Relaxed structures from a DFT study of F on Se's site at the intrinsic stacking fault on (111) in ZnSe (F-43m)

They can include metastable forms and reference structures, such as a clean host or a free molecule. Learned potentials proposed many of the starting structures, and made any amorphous part.

A guest at one site (FSe95Zn96, charge +1), relaxed in r2SCAN:
192
Lattice="12.0207 -6.9402 0 0 13.8803 0 0 0 26.1967" pbc="T T T"
Se 10.021 -3.487 2.449
Se 4.009 -0.014 2.443
Se 8.017 -0.011 2.437
Se 2.001 3.453 2.449
Se 6.001 3.453 2.448
Se 10.016 3.462 2.44
Se 0 6.929 2.435
Se 4.005 6.929 2.437
Se 8.013 6.927 2.443
Se 2.005 10.402 2.44
Se 6.021 10.393 2.448
Se 0 13.868 2.446
Zn 6.015 -1.171 3.248
Zn 10.02 -1.17 3.246
Zn 8.012 2.302 3.246
Zn 2.002 5.77 3.246
Zn 6.007 5.769 3.248
Zn 0 9.242 3.245
Zn 4.009 9.242 3.246
Zn 0 2.296 3.269
Zn 3.998 2.294 3.271
Zn 10.017 5.774 3.257
Zn 8.023 9.234 3.271
Zn 2.005 12.714 3.257
Se 6.018 -1.177 5.707
Se 10.019 -1.178 5.706
Se 0 2.288 5.736
Se 3.986 2.278 5.738
Se 8.011 2.295 5.705
Se 2.003 5.762 5.706
Se 6.004 5.763 5.707
Se 10.018 5.764 5.722
Se 0 9.233 5.704
Se 4.01 9.235 5.705
Se 8.036 9.219 5.738
Se 2.004 12.704 5.722
Zn 8.018 -2.338 6.514
Zn 6.01 1.137 6.513
Zn 10.016 1.136 6.506
Zn 0.001 4.61 6.517
Zn 4.004 4.602 6.514
Zn 8.007 4.607 6.51
Zn 2.006 8.076 6.506
Zn 6.011 8.077 6.513
Zn 0 11.543 6.514
Zn 4.015 11.547 6.51
Zn 1.983 1.119 6.573
Zn 10.039 8.06 6.573
Se 8.019 -2.344 8.978
Se 6.016 1.137 8.976
Se 10.013 1.122 8.966
Se 0 4.606 8.983
Se 4.002 4.596 8.978
Se 8.003 4.61 8.972
Se 2.008 8.062 8.966
Se 6.006 8.078 8.976
Se 0 11.49 8.98
Se 4.019 11.55 8.972
Se 1.953 1.095 9.065
Se 10.068 8.035 9.065
Zn 10.021 -3.502 9.77
Zn 4.013 -0.014 9.763
Zn 8.016 -0.028 9.788
Zn 2.001 3.438 9.77
Zn 6.008 3.449 9.794
Zn 9.991 3.428 9.773
Zn 0.001 6.925 9.79
Zn 4.006 6.912 9.788
Zn 8.009 6.927 9.763
Zn 2.031 10.368 9.773
Zn 6.014 10.389 9.794
Zn 0.001 13.728 9.917
F 0.001 13.364 11.902
Se 4.047 -0.032 12.244
Se 10.002 3.491 12.232
Se 7.975 6.908 12.244
Se 2.019 10.431 12.232
Se 6.025 -3.468 12.261
Se 10.036 -3.437 12.252
Se 8.036 0.017 12.253
Se 1.985 3.503 12.252
Se 5.997 3.472 12.261
Se 0 6.943 12.256
Se 3.985 6.957 12.253
Zn 0 11.623 12.91
Zn 8.005 -2.277 13.097
Zn 6.048 1.161 13.094
Zn 10.038 1.18 13.091
Zn 8.002 4.599 13.115
Zn 4.016 4.663 13.097
Zn 1.984 8.121 13.091
Zn 5.973 8.102 13.094
Zn 4.02 11.539 13.115
Zn 2.431 1.389 13.247
Zn 0 4.662 13.152
Zn 9.59 8.329 13.247
Se 0 11.623 15.402
Se 8.013 -2.291 15.549
Se 6.016 1.174 15.547
Se 10.024 1.185 15.541
Se 4.008 4.649 15.549
Se 1.997 8.125 15.541
Se 6.005 8.114 15.547
Se 10.007 -5.76 15.582
Se 4.011 -2.298 15.554
Se 2.015 1.18 15.582
Se 0 4.648 15.582
Se 8.01 4.642 15.554
Zn 10.044 3.51 16.334
Zn 1.978 10.45 16.334
Zn 6.014 -3.456 16.385
Zn 10.008 -3.425 16.408
Zn 4.038 0.003 16.399
Zn 8.025 0.027 16.379
Zn 2.013 3.515 16.408
Zn 6.007 3.485 16.385
Zn 7.983 6.943 16.399
Zn 0 6.976 16.386
Zn 3.996 6.967 16.379
Zn 0 13.856 16.355
Se 6.009 -3.454 18.825
Se 10.013 -3.455 18.84
Se 0 0.016 18.794
Se 4.012 0.013 18.834
Se 8.019 0.018 18.822
Se 2.009 3.485 18.84
Se 6.012 3.486 18.825
Se 10.032 3.493 18.786
Se 0 6.957 18.828
Se 4.003 6.958 18.822
Se 8.01 6.954 18.834
Se 1.99 10.433 18.786
Zn 2.001 -1.147 19.639
Zn 0 2.325 19.646
Zn 8.029 2.336 19.632
Zn 10.02 5.793 19.639
Zn 0 9.274 19.64
Zn 3.993 9.276 19.632
Zn 8.005 -4.613 19.658
Zn 6.02 -1.143 19.653
Zn 10.019 -1.137 19.656
Zn 4.016 2.327 19.658
Zn 2.003 5.804 19.656
Zn 6.002 5.798 19.653
Se 8.012 -4.621 22.102
Se 2.002 -1.151 22.086
Se 10.018 -1.15 22.101
Se 6.014 -1.15 22.098
Se 0 2.314 22.092
Se 4.01 2.319 22.102
Se 8.02 2.324 22.082
Se 2.003 5.79 22.101
Se 6.007 5.79 22.098
Se 10.019 5.789 22.086
Se 0 9.264 22.087
Se 4.001 9.264 22.082
Zn 10.017 -5.781 22.916
Zn 4.007 -2.307 22.913
Zn 8.016 -2.308 22.921
Zn 2.005 1.159 22.916
Zn 6.019 1.165 22.913
Zn 10.019 1.166 22.912
Zn 0 4.628 22.917
Zn 4.006 4.632 22.921
Zn 8.014 4.633 22.913
Zn 2.002 8.106 22.912
Zn 6.003 8.105 22.913
Zn 0 11.573 22.913
Se 4.01 -2.316 25.366
Se 8.017 -2.318 25.371
Se 2.004 1.151 25.367
Se 6.013 1.155 25.365
Se 10.019 1.157 25.363
Se 0 4.62 25.368
Se 4.004 4.622 25.371
Se 8.011 4.624 25.366
Se 2.003 8.097 25.363
Se 6.008 8.095 25.365
Se 10.017 8.091 25.367
Se 0 11.566 25.365
Zn 10.019 -3.478 26.188
Zn 4.01 -0.003 26.182
Zn 8.017 -0.003 26.18
Zn 2.002 3.462 26.188
Zn 6.008 3.465 26.187
Zn 10.017 3.47 26.181
Zn 0 6.937 26.176
Zn 4.005 6.938 26.18
Zn 8.012 6.937 26.182
Zn 2.005 10.41 26.181
Zn 6.014 10.405 26.187
Zn 0 13.876 26.186

A guest at one site (FSe95Zn96, charge +1), relaxed in r2SCAN:
192
Lattice="12.0207 -6.9402 0 0 13.8803 0 0 0 26.1967" pbc="T T T"
Se 6.013 -3.472 2.438
Se 10.02 -3.47 2.444
Se 0.002 -0.001 2.443
Se 4.01 -0.002 2.438
Se 8.018 0 2.438
Se 2.005 3.468 2.442
Se 6.015 3.469 2.438
Se 10.02 3.47 2.442
Se 0.003 6.937 2.438
Se 4.009 6.936 2.438
Se 8.015 6.938 2.444
Se 2.007 10.409 2.438
Zn 8.015 -4.628 3.246
Zn 2.007 -1.159 3.244
Zn 6.015 -1.157 3.243
Zn 0.002 2.312 3.25
Zn 4.011 2.312 3.241
Zn 8.017 2.311 3.248
Zn 2.007 5.782 3.248
Zn 10.02 5.783 3.25
Zn 4.01 9.25 3.243
Zn 0.003 9.25 3.241
Zn 10.02 -1.155 3.251
Zn 6.011 5.78 3.251
Se 8.009 -4.624 5.712
Se 2.009 -1.16 5.71
Se 6.017 -1.157 5.704
Se 10.022 -1.154 5.714
Se 0.005 2.311 5.718
Se 4.021 2.316 5.704
Se 8.019 2.31 5.71
Se 2.009 5.78 5.71
Se 6.01 5.778 5.714
Se 10.022 5.781 5.718
Se 0.005 9.24 5.704
Se 4.011 9.248 5.704
Zn 10.007 -5.778 6.496
Zn 4.019 -2.32 6.502
Zn 8.018 -2.308 6.518
Zn 2.027 1.162 6.491
Zn 6.019 1.152 6.519
Zn 10.019 1.158 6.529
Zn 0.005 4.631 6.515
Zn 4.006 4.624 6.528
Zn 8.013 4.62 6.515
Zn 2.012 8.092 6.519
Zn 6.008 8.09 6.518
Zn 0.007 11.544 6.491
Se 9.999 -5.773 8.994
Se 4.031 -2.328 8.963
Se 8.017 -2.307 8.981
Se 2.053 1.17 8.981
Se 6.017 1.152 8.979
Se 10.024 1.169 8.992
Se 0.006 4.639 8.981
Se 3.999 4.614 8.992
Se 8.007 4.615 8.981
Se 2.01 8.093 8.979
Se 6.006 8.091 8.981
Se 0.013 11.517 8.981
Zn 0.024 -0.014 9.31
Zn 6.027 -3.48 9.808
Zn 10.025 -3.437 9.781
Zn 4.047 -0.04 9.806
Zn 8.023 0.009 9.809
Zn 1.989 3.491 9.832
Zn 6.001 3.459 9.812
Zn 9.992 3.472 9.832
Zn 4.004 6.928 9.809
Zn 7.989 6.917 9.781
Zn 0.005 6.953 9.812
Zn 2.058 10.395 9.806
Se 6.044 -3.49 12.266
Se 10.035 -3.436 12.252
Se 4.014 -0.033 12.257
Se 8.036 0.047 12.269
Se 1.953 3.342 12.283
Se 6.015 3.47 12.269
Se 10.103 3.577 12.283
Se 0.003 6.936 12.269
Se 3.977 6.898 12.269
Se 7.993 6.908 12.252
Se 2.036 10.421 12.257
F 0.477 -0.276 12.632
Zn 4.049 -2.338 13.099
Zn 8.013 -2.26 13.097
Zn 1.969 0.992 13.114
Zn 6.003 1.16 13.1
Zn 10.054 1.221 13.095
Zn 0.037 4.631 13.128
Zn 3.969 4.563 13.095
Zn 8.029 4.592 13.128
Zn 1.997 8.102 13.1
Zn 5.964 8.071 13.097
Zn 0.126 11.679 13.114
Zn 9.598 -5.542 13.274
Se 4.014 -2.318 15.548
Se 8.014 -2.306 15.548
Se 1.993 1.145 15.549
Se 6.003 1.155 15.55
Se 10.019 1.17 15.546
Se 3.996 4.619 15.546
Se 2.001 8.104 15.55
Se 6.004 8.093 15.548
Se 0.005 11.582 15.549
Se 10.014 -5.782 15.6
Se -0.001 4.633 15.567
Se 8.008 4.624 15.567
Zn 6.013 -3.471 16.381
Zn 10.013 -3.44 16.405
Zn 0.033 -0.019 16.405
Zn 4.007 -0.009 16.38
Zn 8.014 0.012 16.375
Zn 2 3.467 16.381
Zn 5.997 3.463 16.383
Zn 10.018 3.474 16.381
Zn 3.997 6.934 16.375
Zn 7.986 6.929 16.405
Zn -0.001 6.955 16.383
Zn 2.011 10.414 16.38
Se 12.011 -6.935 18.838
Se 6.009 -3.47 18.824
Se 10.013 -3.464 18.84
Se 4.003 0 18.824
Se 8.012 0.004 18.82
Se 12.018 0.003 18.826
Se 2.002 3.466 18.824
Se 6.006 3.47 18.826
Se 10.02 3.473 18.824
Se 4.002 6.939 18.82
Se 8.006 6.941 18.84
Se 2.001 10.414 18.824
Zn 2.001 -1.156 19.65
Zn 6.009 -1.155 19.644
Zn 4.006 2.311 19.65
Zn 8.013 2.317 19.645
Zn 2 5.782 19.645
Zn 0.001 9.255 19.65
Zn 4.004 9.253 19.644
Zn 8.007 -4.623 19.656
Zn 10.014 -1.146 19.653
Zn -0.001 2.321 19.656
Zn 5.999 5.781 19.653
Zn 10.01 5.78 19.656
Se 8.012 -4.626 22.102
Se 12.019 -4.626 22.102
Se 2.002 -1.156 22.097
Se 6.01 -1.156 22.093
Se 10.016 -1.153 22.099
Se 4.006 2.312 22.097
Se 8.014 2.315 22.094
Se 2.002 5.783 22.094
Se 6.007 5.783 22.099
Se 10.016 5.784 22.102
Se 0 9.255 22.097
Se 4.006 9.253 22.093
Zn 10.016 -5.783 22.918
Zn 4.007 -2.314 22.91
Zn 8.013 -2.311 22.915
Zn 2.003 1.157 22.916
Zn 6.011 1.157 22.912
Zn 10.017 1.16 22.915
Zn -0.001 4.629 22.915
Zn 4.003 4.625 22.915
Zn 8.011 4.626 22.915
Zn 2.004 8.096 22.912
Zn 6.008 8.097 22.915
Zn 0 11.567 22.916
Se 10.017 -5.784 25.371
Se 4.008 -2.314 25.364
Se 8.015 -2.313 25.368
Se 2.004 1.156 25.368
Se 6.012 1.156 25.365
Se 10.019 1.158 25.367
Se 0 4.626 25.368
Se 4.006 4.625 25.367
Se 8.014 4.627 25.368
Se 2.005 8.096 25.365
Se 6.011 8.095 25.368
Se 0.001 11.567 25.368
Zn 6.012 -3.471 26.177
Zn 10.018 -3.47 26.182
Zn 0.001 0 26.181
Zn 4.009 -0.001 26.176
Zn 8.016 0.001 26.178
Zn 2.003 3.469 26.18
Zn 6.011 3.469 26.178
Zn 10.018 3.471 26.18
Zn 0.001 6.94 26.178
Zn 4.007 6.938 26.178
Zn 8.014 6.939 26.182
Zn 2.005 10.409 26.176

A guest at one site (FSe95Zn96, charge +1), relaxed in r2SCAN:
192
Lattice="12.0207 -6.9402 0 0 13.8803 0 0 0 26.1967" pbc="T T T"
Se 6.01 -3.47 2.441
Se 10.017 -3.47 2.44
Se 0 0 2.441
Se 4.008 0 2.441
Se 8.014 0 2.441
Se 2.004 3.471 2.442
Se 6.011 3.47 2.44
Se 10.018 3.47 2.441
Se 0 6.94 2.441
Se 4.007 6.94 2.441
Se 8.014 6.941 2.441
Se 2.004 10.41 2.44
Zn 8.013 -4.626 3.253
Zn 2.004 -1.157 3.252
Zn 6.012 -1.157 3.252
Zn 10.017 -1.156 3.253
Zn 0 2.313 3.252
Zn 4.007 2.313 3.252
Zn 8.015 2.314 3.253
Zn 2.004 5.784 3.252
Zn 6.011 5.784 3.253
Zn 10.017 5.783 3.252
Zn 0 9.253 3.253
Zn 4.007 9.253 3.253
Se 8.011 -4.624 5.711
Se 2.004 -1.157 5.713
Se 6.01 -1.157 5.71
Se 10.014 -1.155 5.711
Se 0 2.314 5.713
Se 4.007 2.314 5.713
Se 8.017 2.316 5.711
Se 2.004 5.783 5.71
Se 6.014 5.785 5.711
Se 10.018 5.784 5.71
Se 0.001 9.25 5.711
Se 4.007 9.25 5.711
Zn 8.012 -2.312 6.523
Zn 12.018 -2.31 6.512
Zn 2.004 1.157 6.513
Zn 6.015 1.157 6.512
Zn 10.018 1.157 6.525
Zn 4.01 4.63 6.512
Zn 8.016 4.628 6.523
Zn 12.019 4.623 6.512
Zn 2.004 8.095 6.523
Zn 6.011 8.097 6.525
Zn 10.013 8.098 6.512
Zn 4.009 11.563 6.512
Se 10.007 -5.778 8.974
Se 8.008 -2.31 8.986
Se 12.011 -2.307 8.974
Se 2.004 1.157 8.995
Se 6.021 1.162 8.974
Se 10.018 1.157 8.988
Se 4.017 4.633 8.974
Se 8.021 4.631 8.986
Se 2.004 8.089 8.986
Se 6.011 8.097 8.988
Se 0 11.555 8.974
Se 4.008 11.555 8.974
Zn 10.011 -3.466 9.788
Zn 4.033 -0.015 9.757
Zn 8.017 0.002 9.806
Zn 12.018 0.002 9.806
Zn 2.004 3.5 9.757
Zn 6.017 3.474 9.788
Zn 10.018 3.467 9.806
Zn 4.01 6.942 9.806
Zn 8.012 6.942 9.806
Zn 11.995 6.925 9.757
Zn 2.004 10.403 9.788
Zn 6.011 10.407 9.806
Se 9.998 -3.459 12.257
Se 4.05 -0.025 12.252
Se 8.008 0.009 12.275
Se 12.016 -0.01 12.275
Se 2.004 3.52 12.252
Se 6.03 3.481 12.257
Se 10.029 3.471 12.275
Se 4.012 6.931 12.275
Se 8.02 6.95 12.275
Se 11.978 6.915 12.252
Se 2.004 10.388 12.257
Se 6 10.411 12.275
Zn 2.004 1.157 12.476
Zn 10 -5.749 13.099
Zn 7.996 -2.303 13.096
Zn 11.982 -2.316 13.099
Zn 6.028 1.191 13.099
Zn 10.018 1.157 13.103
Zn 4.046 4.625 13.099
Zn 8.032 4.637 13.096
Zn 2.004 8.076 13.096
Zn 6.011 8.097 13.103
Zn 0.022 11.534 13.099
Zn 3.986 11.534 13.099
Se 10.111 -5.773 15.555
Se 8.001 -2.306 15.553
Se 3.951 -2.238 15.555
Se 5.917 1.167 15.555
Se 10.017 1.157 15.562
Se 0.037 4.541 15.555
Se 3.97 4.541 15.555
Se 8.027 4.634 15.553
Se 2.004 8.082 15.553
Se 6.011 8.097 15.562
Se 0.056 11.642 15.555
F 2.004 1.156 16.081
Zn 10.002 -3.461 16.387
Zn 5.978 -3.444 16.372
Zn 7.974 0.015 16.372
Zn 0.107 0.062 16.431
Zn 3.901 0.061 16.431
Zn 2.004 3.349 16.431
Zn 6.027 3.479 16.387
Zn 10.051 3.497 16.372
Zn 0.007 6.898 16.372
Zn 4.001 6.898 16.372
Zn 8.054 6.956 16.372
Zn 2.004 10.392 16.387
Se 10.011 -3.467 18.83
Se 0.03 0.017 18.846
Se 3.977 0.017 18.846
Se 8.004 0.009 18.817
Se 12.018 -0.013 18.817
Se 2.004 3.436 18.846
Se 6.017 3.474 18.83
Se 10.03 3.474 18.817
Se 4.01 6.927 18.817
Se 8.024 6.949 18.817
Se 2.004 10.403 18.83
Se 5.998 10.414 18.817
Zn 8.005 -4.62 19.648
Zn 6.007 -1.155 19.637
Zn 10.007 -1.152 19.648
Zn 8.023 2.32 19.648
Zn 2.004 5.78 19.637
Zn 6.021 5.788 19.648
Zn 10.021 5.785 19.637
Zn 0.001 9.242 19.648
Zn 4.006 9.242 19.648
Zn 12.002 -4.616 19.684
Zn 4.026 2.324 19.684
Zn 2.004 12.702 19.684
Se 8.01 -4.624 22.094
Se 12.017 -4.625 22.117
Se 6.005 -1.154 22.085
Se 10.013 -1.154 22.094
Se 4.011 2.315 22.117
Se 8.018 2.316 22.094
Se 2.004 5.777 22.086
Se 6.015 5.786 22.094
Se 10.023 5.787 22.085
Se 0 9.249 22.094
Se 4.007 9.249 22.094
Se 2.004 12.719 22.117
Zn 8.009 -2.311 22.914
Zn 12.018 -2.305 22.921
Zn 2.004 1.157 22.928
Zn 6.019 1.155 22.921
Zn 10.017 1.157 22.92
Zn 4.01 4.635 22.921
Zn 8.019 4.629 22.913
Zn 12.015 4.62 22.921
Zn 2.004 8.091 22.914
Zn 6.01 8.097 22.92
Zn 10.009 8.095 22.921
Zn 4.013 11.56 22.921
Se 4.009 -2.315 25.369
Se 8.013 -2.313 25.363
Se 2.004 1.157 25.374
Se 6.013 1.156 25.369
Se 10.017 1.157 25.368
Se 0 4.629 25.369
Se 4.008 4.629 25.369
Se 8.015 4.628 25.363
Se 12.019 4.625 25.369
Se 2.004 8.095 25.363
Se 6.011 8.097 25.368
Se 10.015 8.096 25.369
Zn 6.012 -3.471 26.185
Zn 10.016 -3.469 26.183
Zn 4.009 -0.001 26.185
Zn 8.016 -0.001 26.185
Zn 2.004 3.472 26.185
Zn 6.012 3.471 26.183
Zn 10.016 3.469 26.185
Zn 0 6.942 26.185
Zn 4.007 6.942 26.185
Zn 8.012 6.939 26.185
Zn 12.019 6.939 26.185
Zn 2.004 10.408 26.183

A guest at one site (FSe95Zn96, charge +1), relaxed in r2SCAN:
192
Lattice="12.0207 -6.9402 0 0 13.8803 0 0 0 26.1967" pbc="T T T"
Se 6.009 -3.471 2.435
Se 10.017 -3.471 2.435
Se -0.001 -0.001 2.435
Se 4.005 -0.001 2.437
Se 8.013 -0.001 2.436
Se 2.002 3.469 2.437
Se 6.008 3.469 2.439
Se 10.017 3.47 2.436
Se -0.001 6.939 2.435
Se 4.006 6.94 2.436
Se 8.014 6.94 2.436
Se 2.002 10.41 2.435
Zn 8.013 -4.627 3.247
Zn 2.002 -1.157 3.249
Zn 6.01 -1.158 3.247
Zn 10.017 -1.158 3.247
Zn -0.001 2.312 3.248
Zn 4.004 2.312 3.249
Zn 8.014 2.313 3.246
Zn 2.002 5.784 3.246
Zn 6.01 5.784 3.246
Zn 10.017 5.783 3.246
Zn 0 9.253 3.247
Zn 4.006 9.253 3.247
Se 8.013 -4.626 5.705
Se 2.004 -1.156 5.709
Se 6.011 -1.158 5.704
Se 10.016 -1.157 5.705
Se 0.001 2.313 5.709
Se 4.006 2.313 5.709
Se 8.017 2.314 5.704
Se 2.003 5.784 5.704
Se 6.013 5.786 5.704
Se 10.019 5.784 5.704
Se 0.001 9.253 5.705
Se 4.006 9.252 5.705
Zn 10.015 -5.783 6.511
Zn 4.009 -2.316 6.509
Zn 8.013 -2.314 6.516
Zn 2.004 1.157 6.514
Zn 6.014 1.157 6.506
Zn 10.019 1.156 6.515
Zn -0.001 4.629 6.509
Zn 4.009 4.63 6.506
Zn 8.016 4.628 6.51
Zn 2.003 8.097 6.516
Zn 6.011 8.099 6.515
Zn -0.001 11.565 6.511
Se 10.012 -5.779 8.975
Se 8.011 -2.313 8.978
Se 12.016 -2.309 8.971
Se 2.006 1.158 8.994
Se 6.022 1.161 8.967
Se 10.022 1.154 8.977
Se 4.016 4.634 8.967
Se 8.021 4.631 8.97
Se 2.003 8.094 8.978
Se 6.011 8.102 8.977
Se 0.001 11.56 8.975
Se 4.008 11.561 8.971
Zn 6.011 -3.469 9.799
Zn 10.015 -3.465 9.786
Zn 4.034 -0.01 9.761
Zn 8.02 0 9.79
Zn 2.008 3.498 9.761
Zn 6.019 3.475 9.775
Zn 10.015 3.465 9.789
Zn 0.002 6.94 9.799
Zn 4.01 6.946 9.79
Zn 8.008 6.941 9.789
Zn 12.003 6.93 9.765
Zn 2.006 10.406 9.786
Se 6.031 3.482 12.241
Se 6 -3.461 12.268
Se 10.008 -3.46 12.257
Se 4.06 -0.018 12.255
Se 8.017 0.003 12.257
Se 2.014 3.524 12.255
Se 10.016 3.462 12.257
Se 0.003 6.926 12.268
Se 4.011 6.941 12.257
Se 8.007 6.943 12.257
Se 11.993 6.924 12.267
Se 2.007 10.397 12.257
Zn 2.024 1.168 12.54
Zn 9.989 -5.762 13.059
Zn 8.001 -2.304 13.09
Zn 11.993 -2.317 13.111
Zn 10.022 1.147 13.087
Zn 6.047 1.195 13.088
Zn 4.059 4.64 13.088
Zn 8.026 4.634 13.088
Zn 2.006 8.081 13.09
Zn 6.005 8.106 13.087
Zn 0.005 11.531 13.059
Zn 3.99 11.544 13.111
Se 9.992 -5.752 15.529
Se 8.015 -2.313 15.547
Se 10.036 1.11 15.546
Se 6.012 1.188 15.538
Se 4.035 4.612 15.538
Se 8.042 4.643 15.546
Se 2.004 8.097 15.547
Se 5.979 8.136 15.546
Se 0.014 11.529 15.529
Se 3.956 -2.187 15.561
Se 0.085 4.519 15.561
F 2.474 1.428 15.908
Zn 5.97 -3.41 16.367
Zn 10.031 -3.434 16.394
Zn 8.003 -0.003 16.373
Zn 3.965 0.164 16.389
Zn 2.125 3.351 16.389
Zn 10.012 3.416 16.371
Zn 6.048 3.491 16.379
Zn 0.032 6.875 16.367
Zn 3.999 6.932 16.373
Zn 7.964 6.962 16.371
Zn 2.042 10.404 16.394
Zn 11.603 6.699 16.538
Se 5.994 -3.462 18.813
Se 10.003 -3.466 18.828
Se 3.986 0.021 18.82
Se 8.005 0.003 18.818
Se 2.011 3.441 18.82
Se 6.011 3.47 18.825
Se 10.018 3.465 18.817
Se -0.001 6.921 18.813
Se 4.006 6.931 18.818
Se 8.01 6.943 18.817
Se 2 10.395 18.828
Se 0.004 0.002 18.858
Zn 5.999 -1.149 19.634
Zn 8.01 2.313 19.65
Zn 12.014 2.293 19.643
Zn 2.004 5.77 19.634
Zn 6.008 5.78 19.65
Zn 4.009 9.241 19.65
Zn 7.993 9.257 19.643
Zn 12.007 -4.594 19.654
Zn 10.007 -1.149 19.65
Zn 4.015 2.318 19.678
Zn 9.992 5.769 19.669
Zn 2.025 12.695 19.654
Se 12.017 -4.63 22.093
Se 6.001 -1.155 22.083
Se 10.012 -1.158 22.093
Se 4.009 2.314 22.112
Se 8.013 2.311 22.095
Se 12.018 2.306 22.088
Se 2.001 5.774 22.082
Se 6.008 5.784 22.094
Se 10.011 5.78 22.102
Se 4.004 9.25 22.093
Se 8.006 9.255 22.088
Se 1.999 12.722 22.093
Zn 8.005 -2.311 22.909
Zn 12.017 -2.313 22.913
Zn 2.002 1.156 22.917
Zn 6.013 1.152 22.92
Zn 10.015 1.154 22.917
Zn 4.004 4.631 22.92
Zn 8.004 4.621 22.92
Zn 12.019 4.617 22.913
Zn 2.001 8.088 22.909
Zn 6.007 8.096 22.917
Zn 10.008 8.1 22.913
Zn 4.005 11.563 22.913
Se 8.01 -2.314 25.359
Se 12.018 -2.315 25.361
Se 2 1.155 25.364
Se 6.009 1.154 25.367
Se 10.016 1.155 25.364
Se 4.004 4.627 25.367
Se 8.011 4.625 25.367
Se 12.018 4.624 25.361
Se 2.001 8.094 25.359
Se 6.008 8.096 25.364
Se 10.014 8.096 25.361
Se 4.004 11.566 25.361
Zn 6.009 -3.47 26.179
Zn 10.014 -3.47 26.178
Zn 4.005 -0.002 26.18
Zn 8.013 -0.003 26.181
Zn 2.001 3.469 26.18
Zn 6.007 3.468 26.183
Zn 10.015 3.468 26.18
Zn -0.001 6.939 26.179
Zn 4.004 6.941 26.181
Zn 8.011 6.94 26.18
Zn 12.017 6.938 26.178
Zn 2.002 10.407 26.178
